Relaxed surfaces of AgGaS2 (I-42d)

Miller indices refer to the conventional cell with roughly a = 5.7 Å, c = 10.3 Å. A slab's termination, or an adsorbate's site, needn't be the most stable one. Unless it was free, the lattice is the bulk crystal's, which may come from another functional.

A (211) slab (10 Ag, 10 Ga and 20 S atoms), relaxed in r2SCAN+rVV10 with the first 15 atoms held:
40
Lattice="6.5298 0 0 -0.93 10.3305 0 0 0 26.553" pbc="T T F"
S 5.149 2.812 11.03
Ga 5.6 8.759 11.529
S 3.441 9.317 11.932
Ag 4.821 5.053 12.147
S 2.472 5.835 12.645
Ag 4.043 1.348 12.765
S 1.694 2.249 12.98
Ga 2.335 7.973 13.384
S 0.176 8.651 13.504
Ga 1.557 4.267 14.002
S 5.927 4.826 14.406
Ag 0.778 0.562 14.621
S 4.959 1.343 15.119
Ag 5.6 7.187 15.239
S 3.251 8.089 15.454
S 3.989 1.019 7.622
S 4.684 4.607 7.562
Ag 0.418 4.314 8.158
S 2.411 7.425 8.253
Ag 6.004 0.286 8.558
Ga 4.183 6.375 8.841
Ga 4.109 2.792 8.919
Ag 2.564 9.631 9.475
S 2.038 3.51 9.659
Ag 1.703 6.103 10.235
S 0.172 10.288 10.229
S 5.728 6.751 10.445
Ga 0.769 2.126 10.927
Ga 4.833 3.466 15.903
S 2.696 4.281 15.97
Ga 3.16 10.105 16.529
S 1.916 0.368 16.971
Ag 1.234 2.751 17.257
Ag 2.759 6.458 17.453
S 0.225 7.037 17.565
Ga -0.433 9.138 17.72
S 5.561 3.511 18.045
Ga 5.165 5.678 18.538
S 4.232 9.933 18.484
S 3.57 6.312 19.754
